Relaxed surfaces of LiCuO2 (P21/c)

Miller indices refer to the conventional cell with roughly a = 6.1 Å, b = 7.7 Å, c = 6.1 Å, beta = 96.1°. A slab's termination, or an adsorbate's site, needn't be the most stable one. Unless it was free, the lattice is the bulk crystal's, which may come from another functional.

A (211) slab (40 Cu, 40 Li and 80 O atoms), relaxed in r2SCAN+U with the first 66 atoms held:
160
Lattice="9.9216 0 0 -1.8355 11.6967 0 0 0 27.8934" pbc="T T F"
Cu 8.356 6.941 11.322
Li 3.326 7.064 11.341
O 0.856 3.31 11.634
O -0.372 9.244 11.769
O 0.983 0.613 11.853
O 4.24 8.798 11.865
O 6.212 0.428 11.965
O -0.168 6.021 12.072
O 4.864 5.972 12.102
O 5.228 2.773 12.159
Li 0.623 10.923 12.326
Cu 5.691 10.923 12.419
Cu 1.956 2.077 12.477
Cu 6.917 2.077 12.477
Cu 6.308 4.928 12.534
Li 1.039 7.925 12.477
Li 5.999 7.925 12.477
Li 1.454 4.928 12.627
O 8.607 1.381 12.795
O 2.246 9.829 12.881
O 7.135 9.879 12.852
O 7.623 3.726 12.989
O 2.93 3.541 13.1
O 7.759 7.053 13.089
O 2.449 6.607 13.185
O 3.057 0.844 13.32
Li -1.249 8.787 13.612
Cu 3.643 8.909 13.631
Li 0 0 13.727
Li 4.961 0 13.727
Cu -0.918 5.848 13.727
Cu 4.043 5.848 13.727
Cu 4.443 2.787 13.823
Li 9.335 2.91 13.842
O 5.029 10.852 14.135
O 5.637 5.09 14.27
O 0.328 4.644 14.366
O 5.156 8.156 14.354
O 0.463 7.971 14.466
O 0.951 1.818 14.603
O 5.841 1.867 14.573
O -0.521 10.316 14.66
Li 6.632 6.769 14.828
Cu 1.778 6.769 14.92
Cu 2.395 0.774 15.036
Li 2.087 3.771 14.978
Li 7.047 3.771 14.978
Cu 1.169 9.62 14.978
Cu 6.13 9.62 14.978
Li 7.463 0.774 15.128
O 2.859 8.924 15.296
O 3.222 5.725 15.353
O 8.254 5.675 15.382
O 1.875 11.268 15.49
O 3.846 2.899 15.59
O 7.103 11.083 15.602
O 8.458 2.453 15.686
O 7.23 8.387 15.821
Li 4.76 4.633 16.113
Cu -0.27 4.755 16.133
Cu 0.13 1.694 16.229
Cu 5.091 1.694 16.229
Li -0.788 7.543 16.229
Li 4.173 7.543 16.229
Cu -1.305 10.33 16.325
Li 3.587 10.452 16.344
O 0.143 2.477 7.149
Li -0.224 4.222 7.272
Li 1.757 1.889 7.636
O 8.066 3.815 8.076
O 3.306 1.011 8.243
O 2.69 3.712 8.418
Cu 9.076 2.428 8.631
Cu 4.208 2.608 8.665
O 5.17 4.333 8.797
Cu 3.564 5.274 8.96
Li 3.171 8.323 9.033
Cu 2.664 11.562 8.994
O 5.589 1.472 9.108
Li 7.849 8.168 9.088
Li 7.585 11.289 9.069
O 4.417 6.882 9.154
Li 6.716 3.247 9.266
Li 8.42 5.182 9.255
O 0.292 1.191 9.411
O 0.327 4.625 9.413
O -1.328 9.841 9.449
O 3.776 10.142 9.507
O -0.746 6.997 9.616
Cu 5.848 5.975 9.883
Cu 0.936 6.268 9.927
Cu 0.3 9.056 9.862
Li 2.08 0.694 10.011
Cu 1.654 3.447 9.987
Li 6.944 0.571 10.128
O 8.098 2.215 10.237
O 1.706 7.932 10.232
O 1.464 10.699 10.216
Li 5.361 9.147 10.298
O 2.499 5.57 10.432
O 6.738 7.569 10.496
O 3.009 2.383 10.572
O 6.383 10.743 10.642
O 7.033 4.908 10.783
Li 4.619 1.435 11.079
Cu 9.447 1.353 11.108
Cu 2.924 9.905 11.149
Cu 7.967 9.941 11.197
Li 8.833 3.974 11.356
Li 3.852 3.975 11.457
O 1.132 6.829 16.604
O 1.725 0.947 16.765
O 6.336 0.482 16.878
O 1.266 4.075 16.907
O 6.5 3.764 17.039
O 5.576 6.106 17.132
O 5.042 9.188 17.079
Li 2.721 2.548 17.242
O -0.009 9.442 17.258
Li 6.05 10.942 17.399
Cu 7.838 2.588 17.46
Cu 7.212 5.419 17.502
Cu 6.511 8.202 17.54
Li 1.23 11.231 17.469
Li 1.567 8.444 17.705
O 8.902 4.772 17.819
Cu 1.822 5.621 17.818
O 4.349 1.52 17.886
O 2.701 9.987 17.904
O 9.387 1.746 17.988
O 7.887 7.077 17.989
O 7.863 10.51 17.959
Cu 5.603 0.356 18.602
O 2.741 6.985 18.617
Li 0.885 0.643 18.711
Li 0.356 3.436 18.661
O 4.075 4.626 18.667
Cu 4.545 6.344 18.681
Cu 4.055 9.107 18.656
Li 5.395 3.11 18.886
Li -0.577 6.288 18.896
Cu -0.826 9.653 18.946
O 5.458 7.965 19.146
O 7.221 2.312 19.15
O 5.248 11.146 19.248
Cu 8.242 0.847 19.547
O 1.436 4.889 19.454
O 0.539 11.428 19.465
O 1.77 2.305 19.798
Cu 2.832 3.808 19.774
O 0.61 8.819 19.804
Cu 3.234 1.233 20.028
Cu 1.826 10.239 19.973
O 4.693 0.114 20.201
Li 2.056 7.643 20.227
O 3.251 9.118 20.306
O 4.13 2.759 20.412
Li 5.789 9.637 20.352
O 7.859 10.188 20.402
O 7.703 11.524 20.394

A (211) slab (40 Cu, 40 Li and 80 O atoms), relaxed in r2SCAN+U with the first 66 atoms held:
160
Lattice="9.9216 0 0 -1.8355 11.6967 0 0 0 27.8934" pbc="T T F"
Cu 8.356 6.941 11.322
Li 3.326 7.064 11.341
O 0.856 3.31 11.634
O -0.372 9.244 11.769
O 0.983 0.613 11.853
O 4.24 8.798 11.865
O 6.212 0.428 11.965
O -0.168 6.021 12.072
O 4.864 5.972 12.102
O 5.228 2.773 12.159
Li 0.623 10.923 12.326
Cu 5.691 10.923 12.419
Cu 1.956 2.077 12.477
Cu 6.917 2.077 12.477
Cu 6.308 4.928 12.534
Li 1.039 7.925 12.477
Li 5.999 7.925 12.477
Li 1.454 4.928 12.627
O 8.607 1.381 12.795
O 2.246 9.829 12.881
O 7.135 9.879 12.852
O 7.623 3.726 12.989
O 2.93 3.541 13.1
O 7.759 7.053 13.089
O 2.449 6.607 13.185
O 3.057 0.844 13.32
Li -1.249 8.787 13.612
Cu 3.643 8.909 13.631
Li 0 0 13.727
Li 4.961 0 13.727
Cu -0.918 5.848 13.727
Cu 4.043 5.848 13.727
Cu 4.443 2.787 13.823
Li 9.335 2.91 13.842
O 5.029 10.852 14.135
O 5.637 5.09 14.27
O 0.328 4.644 14.366
O 5.156 8.156 14.354
O 0.463 7.971 14.466
O 0.951 1.818 14.603
O 5.841 1.867 14.573
O -0.521 10.316 14.66
Li 6.632 6.769 14.828
Cu 1.778 6.769 14.92
Cu 2.395 0.774 15.036
Li 2.087 3.771 14.978
Li 7.047 3.771 14.978
Cu 1.169 9.62 14.978
Cu 6.13 9.62 14.978
Li 7.463 0.774 15.128
O 2.859 8.924 15.296
O 3.222 5.725 15.353
O 8.254 5.675 15.382
O 1.875 11.268 15.49
O 3.846 2.899 15.59
O 7.103 11.083 15.602
O 8.458 2.453 15.686
O 7.23 8.387 15.821
Li 4.76 4.633 16.113
Cu -0.27 4.755 16.133
Cu 0.13 1.694 16.229
Cu 5.091 1.694 16.229
Li -0.788 7.543 16.229
Li 4.173 7.543 16.229
Cu -1.305 10.33 16.325
Li 3.587 10.452 16.344
Li 8.54 3.151 6.356
O -0.024 2.224 7.018
Li 1.67 2.006 7.647
O 7.925 3.676 7.942
O 3.291 1.038 8.232
O 2.689 3.717 8.437
Cu 9.059 2.423 8.597
Cu 4.208 2.62 8.677
O 5.171 4.376 8.801
Li 8.64 5.151 8.778
Cu 3.554 5.292 8.967
Li 3.164 8.323 9.046
Cu 2.658 11.587 8.997
O 5.597 1.488 9.087
Li 7.865 8.184 9.118
Li 7.637 11.347 9.053
O 4.425 6.891 9.155
O 0.322 1.263 9.423
Li 6.716 3.302 9.351
O 0.305 4.591 9.531
O -1.321 9.872 9.452
O 3.762 10.143 9.503
O -0.785 6.938 9.602
Cu 5.864 5.984 9.882
Cu 0.909 6.261 9.946
Cu 0.303 9.095 9.884
Li 2.103 0.719 10.009
Cu 1.667 3.448 10.012
Li 6.955 0.612 10.129
O 8.125 2.27 10.242
O 1.681 7.936 10.218
Li 5.357 9.167 10.297
O 1.489 10.779 10.299
O 2.489 5.595 10.435
O 6.738 7.575 10.511
O 3.03 2.396 10.582
O 6.389 10.763 10.642
O 7.01 4.903 10.795
Li 4.589 1.402 11.122
Cu 9.46 1.393 11.117
Li 8.868 4.075 11.233
Cu 2.934 9.925 11.159
Cu 7.967 9.959 11.2
Li 3.87 3.982 11.466
O 1.13 6.827 16.602
O 1.725 0.946 16.764
O 6.336 0.482 16.877
O 1.266 4.074 16.905
O 6.5 3.764 17.038
O 5.576 6.108 17.127
O 5.043 9.189 17.079
Li 2.72 2.547 17.246
O -0.009 9.442 17.257
Li 6.051 10.944 17.4
Cu 7.837 2.588 17.46
Cu 7.211 5.42 17.5
Cu 6.511 8.202 17.54
Li 1.23 11.229 17.471
Li 1.568 8.441 17.706
O 8.901 4.771 17.818
Cu 1.824 5.621 17.816
O 4.35 1.52 17.885
O 2.701 9.985 17.903
O 9.386 1.744 17.984
O 7.888 7.076 17.988
O 7.863 10.507 17.958
Cu 5.604 0.355 18.601
O 2.741 6.987 18.61
Li 0.883 0.645 18.718
Li 0.358 3.436 18.66
O 4.08 4.626 18.674
Cu 4.55 6.346 18.685
Cu 4.056 9.107 18.656
Li 5.394 3.111 18.891
Li -0.577 6.286 18.896
Cu -0.826 9.652 18.945
O 5.464 7.971 19.148
O 7.222 2.314 19.152
O 5.249 11.145 19.247
O 1.437 4.892 19.452
O 0.539 11.426 19.462
Cu 8.24 0.848 19.553
O 1.769 2.303 19.788
Cu 2.833 3.808 19.773
O 0.61 8.817 19.802
Cu 3.233 1.232 20.026
Cu 1.826 10.237 19.973
O 4.693 0.112 20.2
Li 2.057 7.639 20.222
O 3.249 9.116 20.304
Li 5.802 9.635 20.346
O 4.128 2.757 20.413
O 7.863 10.188 20.404
O 7.704 11.525 20.395

A (110) slab (24 Cu, 24 Li and 48 O atoms), relaxed in r2SCAN+U with the first 40 atoms held:
96
Lattice="6.2307 0 0 0.4148 9.799 0 0 0 28.3786" pbc="T T F"
O 4.894 2.113 11.529
O 1.458 7.087 11.638
O 5.761 4.508 11.654
O 2.646 4.725 11.824
O 6.161 9.333 11.8
O 1.658 1.966 11.921
O 4.452 6.742 11.874
O 3.045 9.501 11.931
Li 4.641 8.547 12.891
Cu 2.908 1.185 12.996
Li 6.023 1.185 12.996
Li 4.705 3.535 13.034
Cu 3.115 6.084 12.996
Li 6.231 6.084 12.996
Li 1.525 8.633 12.958
Li 1.59 3.621 13.101
O 4.158 0.403 14.071
O 3.185 2.667 14.061
O 1.779 5.426 14.118
O 6.301 2.835 14.192
O 3.585 7.443 14.168
O 0.469 7.66 14.338
O 4.773 5.081 14.354
O 0.922 0.256 14.463
Cu 4.195 1.737 15.328
Cu 4.736 6.623 15.346
Cu 1.08 1.831 15.4
Li 2.908 4.227 15.373
Cu 6.023 4.227 15.373
Cu 1.62 6.716 15.419
Li 3.115 9.126 15.373
Cu 6.231 9.126 15.373
O 4.894 8.197 16.283
O 5.347 0.793 16.409
O 1.043 3.372 16.392
O 2.231 1.01 16.578
O 4.037 3.027 16.629
O 5.746 5.618 16.554
O 2.631 5.786 16.685
O 1.658 8.051 16.675
O 2.512 3.683 7.133
O 1.829 4.904 7.155
O 3.401 8.332 7.329
O 4.68 0.575 7.38
Li 4.786 7.51 8.248
Cu 3.218 0.026 8.266
Li 4.835 2.197 8.349
Cu 3.314 4.88 8.257
Li 2.113 7.449 8.407
Li 6.578 9.793 8.393
Li 0.288 4.891 8.461
Li 1.918 2.456 8.63
O 4.794 4.191 9.071
O 3.616 6.385 9.271
O 2.139 9.194 9.281
O 0.554 6.573 9.366
O 3.479 1.463 9.466
O 0.414 1.616 9.512
O 5.217 8.808 9.611
O 1.384 3.952 9.758
Cu 4.657 5.456 10.516
Cu 1.574 0.626 10.64
Cu 4.683 0.557 10.617
Cu 6.234 3.045 10.632
Cu 1.523 5.558 10.643
Cu 6.445 7.937 10.613
Li 3.29 7.947 10.657
Li 3.077 2.99 10.834
Li 5.87 2.461 17.658
Li 4.429 4.764 17.682
Li 1.13 4.926 17.711
Li 6.028 7.329 17.671
Li 1.374 9.694 17.744
Li 4.64 9.773 17.726
Cu 2.648 2.309 17.784
Cu 2.839 7.192 17.824
O 1.315 1.501 18.754
O 4.088 6.313 18.774
O 6.04 4.1 18.885
O 5.878 8.984 18.91
O 2.833 8.461 19.212
O 2.76 3.547 19.252
O 4.116 1.307 19.422
O 1.235 6.211 19.35
Cu 4.545 7.871 19.926
Li 2.35 0.459 19.996
Cu 1.04 2.982 20.008
Li 2.977 5.352 19.962
Cu 5.653 0.561 20.096
Cu 5.932 5.465 20.079
Cu 4.31 2.988 20.17
Cu 1.255 7.867 20.166
O 5.848 2.22 20.939
O 4.527 4.644 20.914
O 1.208 9.522 20.93
O 5.904 7.125 20.956

A (22-1) slab (40 Cu, 40 Li and 80 O atoms), relaxed in r2SCAN+U with the first 65 atoms held:
160
Lattice="9.8077 0 0 3.2021 13.0869 0 0 0 26.7657" pbc="T T F"
Cu 5.34 3.753 11.114
O 6.661 0.602 11.203
O 10.79 7.891 11.405
O 6.002 8.113 11.376
Cu 2.776 5.056 11.593
Cu 7.68 5.056 11.593
Li 4.377 11.6 11.593
Li 9.281 11.6 11.593
O 9.357 1.999 11.809
O 4.569 2.222 11.781
O 8.698 9.511 11.982
Li 8.472 0.128 12.11
O 6.879 3.489 12.075
Cu 10.019 6.359 12.072
Li 6.67 12.905 12.143
O 1.771 2.998 12.188
Cu 5.115 6.676 12.175
O 3.497 9.979 12.536
O 6.037 10.972 12.632
Cu 1.043 1.413 12.724
Cu 5.947 1.413 12.724
Li 2.644 7.956 12.724
Li 7.548 7.956 12.724
O 10.875 10.738 12.697
O 9.058 4.94 12.816
O 4.22 5.175 12.75
O 1.791 5.933 12.912
Li 3.422 2.697 13.337
Li 8.426 3.007 13.304
Cu 9.98 9.236 13.272
O 3.517 12.914 13.259
Cu 5.077 9.553 13.375
O 8.217 12.424 13.372
O 6.398 6.402 13.465
O 2.536 0.826 13.638
O 7.325 0.604 13.666
Li 5.815 4.313 13.854
Li 10.719 4.313 13.854
Cu 7.416 10.856 13.854
Cu 12.32 10.856 13.854
O 4.305 8.021 14.042
O 9.094 7.799 14.071
O 5.233 2.223 14.244
O 6.615 9.288 14.336
Cu 9.755 12.159 14.333
Li 3.204 5.618 14.404
Li 8.209 5.928 14.371
O 11.315 8.798 14.449
Cu 4.852 12.476 14.437
O 9.839 2.692 14.797
O 2.572 3.685 14.893
Li 4.082 0.669 14.985
Li 8.986 0.669 14.985
O 7.41 3.45 14.958
Cu 5.683 7.212 14.985
Cu 10.587 7.212 14.985
O 3.957 10.974 15.012
O 8.795 10.74 15.077
O 11.335 11.733 15.173
Cu 6.515 1.949 15.533
O 9.859 5.627 15.521
Cu 1.611 2.266 15.637
O 4.751 5.136 15.633
Li 3.158 8.497 15.599
Li 8.162 8.807 15.566
Li 3.242 12.48 7.139
O 8.023 3.014 7.442
O 3.176 3.377 7.48
Li 2.541 1.596 7.677
O 12.357 10.88 7.654
Li 7.097 1.338 7.753
O 5.275 4.585 7.957
O 7.232 11.43 8.057
O 4.805 12.114 8.151
O 9.679 12.489 8.196
Cu 4.685 2.944 8.312
O 8.959 0.627 8.394
Cu 9.368 2.584 8.433
Li 11.211 9.476 8.375
Li 7.02 4.116 8.618
O 3.966 1.331 8.844
Cu 3.922 10.625 8.767
Cu 8.765 11.004 8.845
O 1.228 2.078 9.044
Li 2.258 3.975 8.957
O 10.205 7.863 8.986
O 6.214 2.285 9.202
Cu 11.19 12.256 9.173
Cu 6.248 12.266 9.312
Li 4.665 5.63 9.419
Li 9.681 6.027 9.495
O 8.065 9.43 9.517
O 3.038 9.199 9.554
Cu 0.528 0.469 9.682
O 8.946 3.847 9.744
O 10.337 10.764 9.801
Cu 5.357 0.809 9.908
Li 2.085 7.549 9.915
Li 7.233 7.698 9.978
O 5.167 10.318 10.08
O 3.737 4.164 10.312
O 1.346 4.939 10.388
O 6.313 5.157 10.363
Cu 9.485 8.713 10.434
Li 2.915 1.984 10.492
Cu 4.516 8.678 10.468
O 12.519 12.23 10.495
O 7.658 12.385 10.512
O 2.043 0.104 10.642
Li 7.641 2.3 10.652
O 3.857 7.007 10.835
Cu 10.237 3.459 11.008
Li 6.909 10.133 11.002
Li 11.914 10.351 11.01
O 8.493 6.608 11.054
O 6.214 12.111 15.635
Li 10.589 10.028 15.809
O 7.03 6.42 15.939
Li 5.674 10.186 15.971
Cu 8.87 3.611 16.087
Cu 3.893 3.608 16.221
O 5.594 0.563 16.4
O 0.872 0.693 16.352
O 2.022 6.911 16.381
O 3.168 1.897 16.502
O 4.853 7.853 16.455
Cu 6.279 4.893 16.595
Li 3.14 11.679 16.651
Li 7.945 11.732 16.712
O 7.836 1.615 16.819
Cu 1.343 5.168 16.784
Li 8.612 6.331 16.953
O 9.474 8.191 17.052
O 10.3 3.63 17.22
O 7.181 9.364 17.192
Cu 5.51 13.001 17.23
O 5.392 3.406 17.34
O 12.242 9.998 17.281
Cu 7.055 0.076 17.382
O 7.888 4.533 17.395
Li 3.681 6.467 17.436
Li 4.548 1.581 17.638
Li 9.507 1.186 17.687
O 2.757 4.782 17.743
Cu 11.147 8.02 17.835
Cu 5.775 8.313 17.943
Li 7.09 2.998 18.003
O 4.557 11.217 18.147
O 11.786 12.534 18.119
O 9.447 11.783 18.212
Cu 8.618 9.287 18.286
Cu 11.037 10.879 18.353
O 6.832 12.443 18.384
Cu 3.735 9.585 18.476
O 2.969 7.93 18.669
O 10.353 9.312 19.006
Cu 6.142 10.804 18.955
O 5.272 9.262 19.49
O 7.75 10.204 19.61
Li 8.253 11.963 19.553

A (11-1) slab (24 Cu, 24 Li and 48 O atoms), relaxed in r2SCAN+U with the first 36 atoms held:
96
Lattice="8.3801 0 0 -4.056 8.9298 0 0 0 25.7764" pbc="T T F"
Li 2.028 2.211 10.949
Li 6.218 2.211 10.949
Li 0 6.676 10.949
Li 4.19 6.676 10.949
O -2.163 6.334 11.196
O 4.055 2.166 11.369
O 0.388 8.604 11.748
O 2.167 4.098 11.755
Li 0.093 3.851 11.861
Li -2.255 8.281 11.921
Cu 2.219 8.453 11.852
Cu 3.999 3.875 12.045
O 5.83 3.86 12.228
O 4.051 8.311 12.189
O 6.422 1.056 12.846
Cu -0.134 1.085 12.888
O 1.69 1.113 12.93
Cu 4.056 1.085 12.888
Cu -2.162 5.549 12.888
Cu 2.028 5.549 12.888
O 3.852 5.499 12.884
O 0.204 5.6 12.892
O -1.774 7.239 13.549
O 0.005 2.788 13.587
Cu 0.057 7.224 13.732
Cu 1.837 2.646 13.925
Li 6.311 2.818 13.855
Li 3.963 7.248 13.915
O 3.668 2.495 14.029
O 1.889 7.001 14.022
O 4.057 0.003 14.408
O -2.162 4.765 14.58
Li -0.134 4.423 14.828
Li 4.056 4.423 14.828
Li -2.162 8.888 14.828
Li 2.028 8.888 14.828
Li 4.395 0.062 7.386
Li -1.826 4.539 7.35
O 2.097 8.693 7.411
O 0.027 4.483 7.521
O -1.843 6.338 7.838
O 0.353 1.975 7.918
Li 6.839 1.386 7.986
Cu 0.006 6.192 8.1
O 3.921 1.689 8.216
Cu 2.113 1.807 8.161
Li 3.814 6.295 8.17
O 1.831 6.232 8.335
O 6.003 3.451 8.828
O -0.232 7.87 8.834
Cu -2.051 7.792 8.94
Cu 0.024 3.411 9.012
Cu 4.182 3.362 8.955
Cu 2.128 7.909 9.032
O 2.389 3.322 9.189
O 4.514 7.769 9.172
O 4.323 5.052 9.639
O 6.616 0.628 9.759
Cu 0.058 0.547 9.874
O 1.913 0.378 9.993
Li 4.001 0.603 10.024
Cu -2.221 4.939 9.975
Li 2.168 5.135 9.973
O -0.391 4.801 10.152
O 0.014 2.284 10.52
O 2.133 7.028 10.71
O 1.884 4.068 15.107
O 4.033 8.791 15.294
O 4.421 6.342 15.64
Li 3.987 1.613 15.749
Cu -2.136 6.189 15.746
Li 1.801 5.921 15.89
Cu -0.304 1.545 15.995
O 1.524 1.594 16.03
O 6.183 1.592 15.968
O -0.315 5.977 16.132
O -1.958 7.83 16.558
O 4.266 3.366 16.651
Cu 1.901 3.223 16.832
Cu 4.101 7.706 16.837
Cu 6.047 3.207 16.863
Cu -0.2 7.643 16.885
O -0.506 3.086 17.003
Cu 5.879 0.322 17.435
O 4.079 0.453 17.354
O 1.511 7.432 17.441
Li -0.524 4.862 17.629
O 2.299 4.881 17.559
Cu 4.139 4.912 17.628
Li 2.223 0.734 17.665
O 5.96 4.722 17.821
O 7.618 0.196 17.909
O 4.13 6.594 18.298
O 1.778 2.399 18.427
Li 0.016 1.924 18.508
Li 2.342 6.378 18.693
